Relaxed surfaces of Sc2Co3Si (P63/mmc)

Miller indices refer to the conventional cell with roughly a = 4.9 Å, c = 7.7 Å. A slab's termination, or an adsorbate's site, needn't be the most stable one. Unless it was free, the lattice is the bulk crystal's, which may come from another functional.

A (10-12) slab (18 Co, 12 Sc and 6 Si atoms), relaxed in RPBE:
36
Lattice="5.0553 0 0 0 11.5671 0 0 0 23.2185" pbc="T T F"
Sc 0 2.416 7.611
Sc 2.528 8.864 8.135
Co 1.262 11.461 8.076
Co 3.793 11.461 8.076
Co 0 5.13 8.513
Si 0 7.411 8.755
Si 2.528 1.646 8.894
Sc 2.528 5.726 9.142
Co 0 9.746 9.119
Co 1.219 3.372 9.71
Co 3.836 3.372 9.71
Sc 0 0.819 10.142
Sc 2.528 10.691 10.34
Co 1.33 8.073 10.593
Co 3.725 8.073 10.593
Sc 0 5.515 10.963
Co 2.528 1.741 11.287
Si 2.528 4.095 11.609
Si 0 9.878 11.609
Co 2.528 6.448 11.932
Sc 0 2.675 12.256
Co 1.33 0.116 12.626
Co 3.725 0.116 12.626
Sc 2.528 9.066 12.879
Sc 0 7.37 13.076
Co 1.219 4.818 13.509
Co 3.836 4.818 13.509
Sc 2.528 2.463 14.076
Co 0 10.01 14.099
Si 2.528 6.543 14.325
Si 0 0.778 14.464
Co 0 3.06 14.706
Co 1.262 8.295 15.143
Co 3.793 8.295 15.143
Sc 2.528 10.892 15.084
Sc 0 5.774 15.608

A (10-12) slab with N added as an adsorbate (18 Co, 1 N, 12 Sc and 6 Si atoms), relaxed in RPBE with the first 21 atoms held:
37
Lattice="5.0553 0 0 0 11.5671 0 0 0 23.2185" pbc="T T F"
Sc 0 2.416 6.361
Co 1.262 11.461 6.826
Co 3.793 11.461 6.826
Sc 2.528 8.864 6.885
Co 0 5.13 7.263
Si 0 7.411 7.505
Si 2.528 1.646 7.644
Sc 2.528 5.726 7.892
Co 0 9.746 7.869
Co 1.219 3.372 8.46
Co 3.836 3.372 8.46
Sc 0 0.819 8.892
Sc 2.528 10.691 9.09
Co 1.33 8.073 9.343
Co 3.725 8.073 9.343
Sc 0 5.515 9.713
Co 2.528 1.741 10.037
Si 2.528 4.095 10.359
Si 0 9.878 10.359
Co 2.528 6.448 10.682
Sc 0 2.675 11.006
Co 1.326 0.106 11.402
Co 3.725 0.106 11.403
Sc 2.529 9.071 11.649
Sc 0 7.365 11.822
Co 1.224 4.82 12.252
Co 3.833 4.822 12.254
Sc 2.528 2.458 12.826
Co 5.054 10.08 12.886
Si 2.528 6.523 13.087
Si 5.054 0.856 13.188
Co 0 3.099 13.46
Sc 2.526 10.887 13.9
Co 1.291 8.293 14.017
Co 3.755 8.298 14.015
Sc 0.001 5.732 14.345
N 5.053 9.399 14.556

A (10-12) slab with N added as an adsorbate (18 Co, 1 N, 12 Sc and 6 Si atoms), relaxed in RPBE with the first 21 atoms held:
37
Lattice="5.0553 0 0 0 11.5671 0 0 0 23.2185" pbc="T T F"
Sc 0 2.416 6.361
Co 1.262 11.461 6.826
Co 3.793 11.461 6.826
Sc 2.528 8.864 6.885
Co 0 5.13 7.263
Si 0 7.411 7.505
Si 2.528 1.646 7.644
Sc 2.528 5.726 7.892
Co 0 9.746 7.869
Co 1.219 3.372 8.46
Co 3.836 3.372 8.46
Sc 0 0.819 8.892
Sc 2.528 10.691 9.09
Co 1.33 8.073 9.343
Co 3.725 8.073 9.343
Sc 0 5.515 9.713
Co 2.528 1.741 10.037
Si 2.528 4.095 10.359
Si 0 9.878 10.359
Co 2.528 6.448 10.682
Sc 0 2.675 11.006
Co 1.334 0.101 11.385
Co 3.721 0.1 11.385
Sc 2.527 9.07 11.594
Sc 0 7.35 11.872
Co 1.217 4.829 12.252
Co 3.838 4.83 12.251
Sc 2.528 2.466 12.825
Co 0 9.998 12.812
Si 2.528 6.56 13.076
Si 0 0.759 13.203
Co 5.053 3.03 13.434
Sc 2.528 10.831 13.837
Co 1.249 8.251 14.05
Co 3.805 8.252 14.05
Sc 0.002 5.594 14.512
N 5.054 7.538 15.073
